Relaxed structures from a DFT study of CH3C adsorbed on Al-terminated Al3Ti(110)

They can include metastable forms and reference structures, such as a clean host or a free molecule. Learned potentials proposed many of the starting structures, and made any amorphous part.

A slab (Al66C2H3Ti18), relaxed in rev-vdW-DF2 with the first 48 atoms held:
89
Lattice="10.842 0 0 -2.7105 12.9145 0 0 0 25" pbc="T T F"
Al 1.355 2.152 6
Al 4.066 2.152 6
Al 6.776 2.152 6
Al 9.487 2.152 6
Al -1.355 6.457 6
Al 1.355 6.457 6
Al 4.066 6.457 6
Al 6.776 6.457 6
Al -1.355 10.762 6
Al 1.355 10.762 6
Al 4.066 10.762 6
Al 6.776 10.762 6
Al 0 0 7.355
Ti 2.711 0 7.355
Al 5.421 0 7.355
Ti 8.132 0 7.355
Ti 0 4.305 7.355
Al 2.71 4.305 7.355
Ti 5.421 4.305 7.355
Al 8.132 4.305 7.355
Al 0 8.61 7.355
Ti 2.711 8.61 7.355
Al 5.421 8.61 7.355
Ti 8.131 8.61 7.355
Al 1.355 2.152 8.71
Al 4.066 2.152 8.71
Al 6.776 2.152 8.71
Al 9.487 2.152 8.71
Al -1.355 6.457 8.71
Al 1.355 6.457 8.71
Al 4.066 6.457 8.71
Al 6.776 6.457 8.71
Al -1.355 10.762 8.71
Al 1.355 10.762 8.71
Al 4.066 10.762 8.71
Al 6.776 10.762 8.71
Ti 0 0 10.066
Al 2.711 0 10.066
Ti 5.421 0 10.066
Al 8.132 0 10.066
Al 0 4.305 10.066
Ti 2.71 4.305 10.066
Al 5.421 4.305 10.066
Ti 8.132 4.305 10.066
Ti 0 8.61 10.066
Al 2.711 8.61 10.066
Ti 5.421 8.61 10.066
Al 8.131 8.61 10.066
Al 6.772 2.145 11.415
Al 9.491 2.146 11.416
Al 1.356 2.17 11.405
Al 4.065 2.169 11.405
Al -1.355 6.461 11.406
Al 1.357 6.458 11.407
Al 4.067 6.457 11.406
Al 6.774 6.461 11.406
Al -1.353 10.761 11.431
Al 1.354 10.76 11.432
Al 4.069 10.763 11.4
Al 6.773 10.763 11.399
Ti 8.131 0.01 12.776
Ti -0.002 4.323 12.79
Ti 5.424 4.317 12.78
Ti 2.713 8.621 12.781
Ti 8.13 8.62 12.78
Al 5.45 0.046 12.898
Al 10.813 0.047 12.901
Al 0 8.579 12.89
Al 2.713 4.326 12.96
Al 8.131 4.334 12.973
Al 5.421 8.617 12.956
Ti 0 12.838 12.954
Al 1.347 2.19 14.062
Al 4.073 2.191 14.061
Al 6.779 2.185 14.073
Al 9.486 2.184 14.075
Al 1.364 6.467 14.069
Al 4.072 6.466 14.063
Al 6.772 6.471 14.064
Al 9.479 6.472 14.067
Al -1.444 10.599 14.147
Al 1.443 10.6 14.147
Al 4.095 10.79 14.052
Al 6.747 10.789 14.051
C -0.001 11.844 14.768
C -0.002 12.325 16.216
H 1.821 0.037 16.421
H 3.59 0.047 16.419
H 0.004 11.511 16.962

A slab (Al66C2H3Ti18), relaxed in rev-vdW-DF2 with the first 48 atoms held:
89
Lattice="10.842 0 0 -2.7105 12.9145 0 0 0 25" pbc="T T F"
Al 1.355 2.152 6
Al 4.066 2.152 6
Al 6.776 2.152 6
Al 9.487 2.152 6
Al -1.355 6.457 6
Al 1.355 6.457 6
Al 4.066 6.457 6
Al 6.776 6.457 6
Al -1.355 10.762 6
Al 1.355 10.762 6
Al 4.066 10.762 6
Al 6.776 10.762 6
Al 0 0 7.355
Ti 2.711 0 7.355
Al 5.421 0 7.355
Ti 8.132 0 7.355
Ti 0 4.305 7.355
Al 2.71 4.305 7.355
Ti 5.421 4.305 7.355
Al 8.132 4.305 7.355
Al 0 8.61 7.355
Ti 2.711 8.61 7.355
Al 5.421 8.61 7.355
Ti 8.131 8.61 7.355
Al 1.355 2.152 8.71
Al 4.066 2.152 8.71
Al 6.776 2.152 8.71
Al 9.487 2.152 8.71
Al -1.355 6.457 8.71
Al 1.355 6.457 8.71
Al 4.066 6.457 8.71
Al 6.776 6.457 8.71
Al -1.355 10.762 8.71
Al 1.355 10.762 8.71
Al 4.066 10.762 8.71
Al 6.776 10.762 8.71
Ti 0 0 10.066
Al 2.711 0 10.066
Ti 5.421 0 10.066
Al 8.132 0 10.066
Al 0 4.305 10.066
Ti 2.71 4.305 10.066
Al 5.421 4.305 10.066
Ti 8.132 4.305 10.066
Ti 0 8.61 10.066
Al 2.711 8.61 10.066
Ti 5.421 8.61 10.066
Al 8.131 8.61 10.066
Al 4.068 2.145 11.41
Al 1.364 2.16 11.407
Al 6.78 2.151 11.408
Al 9.496 2.153 11.407
Al 6.772 6.449 11.398
Al 9.481 6.438 11.381
Al 1.367 6.457 11.402
Al 4.072 6.459 11.412
Al -1.361 10.781 11.38
Al 1.366 10.76 11.401
Al 4.074 10.76 11.412
Al 6.773 10.774 11.397
Ti 8.129 0.018 12.773
Ti 0.003 4.33 12.794
Ti 5.417 4.289 12.773
Ti 2.761 8.61 12.774
Ti 0 12.887 12.792
Al 8.117 4.269 12.949
Al 0.132 8.609 12.855
Ti 8.213 8.611 12.87
Al 5.423 0.015 12.957
Al 10.828 0.041 12.95
Al 2.715 4.288 12.962
Al 5.452 8.608 12.992
Al 6.749 6.383 14.047
Al 6.749 10.838 14.045
Al 1.352 2.146 14.067
Al 4.056 2.146 14.066
Al 6.767 2.149 14.069
Al 9.482 2.172 14.068
Al 1.403 6.433 14.052
Al 9.484 6.439 14.053
Al 4.076 6.452 14.061
Al -1.362 10.784 14.051
Al 1.402 10.788 14.053
Al 4.078 10.765 14.059
C -1.335 8.612 14.396
C -0.976 8.616 15.886
H 0.11 8.61 16.086
H -1.415 7.743 16.409
H -1.404 9.499 16.404

A slab (Al66C2H3Ti18), relaxed in rev-vdW-DF2 with the first 48 atoms held:
89
Lattice="10.842 0 0 -2.7105 12.9145 0 0 0 25" pbc="T T F"
Al 1.355 2.152 6
Al 4.066 2.152 6
Al 6.776 2.152 6
Al 9.487 2.152 6
Al -1.355 6.457 6
Al 1.355 6.457 6
Al 4.066 6.457 6
Al 6.776 6.457 6
Al -1.355 10.762 6
Al 1.355 10.762 6
Al 4.066 10.762 6
Al 6.776 10.762 6
Al 0 0 7.355
Ti 2.711 0 7.355
Al 5.421 0 7.355
Ti 8.132 0 7.355
Ti 0 4.305 7.355
Al 2.71 4.305 7.355
Ti 5.421 4.305 7.355
Al 8.132 4.305 7.355
Al 0 8.61 7.355
Ti 2.711 8.61 7.355
Al 5.421 8.61 7.355
Ti 8.131 8.61 7.355
Al 1.355 2.152 8.71
Al 4.066 2.152 8.71
Al 6.776 2.152 8.71
Al 9.487 2.152 8.71
Al -1.355 6.457 8.71
Al 1.355 6.457 8.71
Al 4.066 6.457 8.71
Al 6.776 6.457 8.71
Al -1.355 10.762 8.71
Al 1.355 10.762 8.71
Al 4.066 10.762 8.71
Al 6.776 10.762 8.71
Ti 0 0 10.066
Al 2.711 0 10.066
Ti 5.421 0 10.066
Al 8.132 0 10.066
Al 0 4.305 10.066
Ti 2.71 4.305 10.066
Al 5.421 4.305 10.066
Ti 8.132 4.305 10.066
Ti 0 8.61 10.066
Al 2.711 8.61 10.066
Ti 5.421 8.61 10.066
Al 8.131 8.61 10.066
Al 6.776 2.149 11.406
Al 9.488 2.149 11.406
Al 1.354 2.153 11.406
Al 4.064 2.151 11.407
Al 1.355 6.441 11.405
Al 4.065 6.439 11.405
Al -1.351 6.464 11.415
Al 6.772 6.464 11.416
Al -1.358 10.761 11.4
Al 1.357 10.764 11.432
Al 4.064 10.763 11.432
Al 6.779 10.761 11.399
Ti -0.003 4.293 12.78
Ti 5.423 4.286 12.79
Ti 8.131 8.6 12.776
Ti -0.003 12.904 12.781
Ti 5.422 12.904 12.78
Al 5.42 0.03 12.889
Al -0.03 8.563 12.898
Al 5.45 8.563 12.901
Al 2.708 4.284 12.959
Al 8.132 4.275 12.973
Ti 2.71 8.686 12.954
Al 8.131 12.907 12.956
Al 1.349 2.143 14.063
Al 4.057 2.142 14.069
Al 6.784 2.137 14.067
Al 9.491 2.139 14.064
Al 1.348 6.418 14.06
Al 4.074 6.419 14.062
Al 6.777 6.425 14.075
Al 9.484 6.424 14.073
Al -1.385 10.735 14.052
Al 6.805 10.735 14.051
Al 1.267 10.925 14.147
Al 4.154 10.926 14.148
C 2.711 9.681 14.768
C 2.711 9.199 16.217
H 1.832 8.559 16.418
H 3.602 8.577 16.424
H 2.701 10.013 16.962
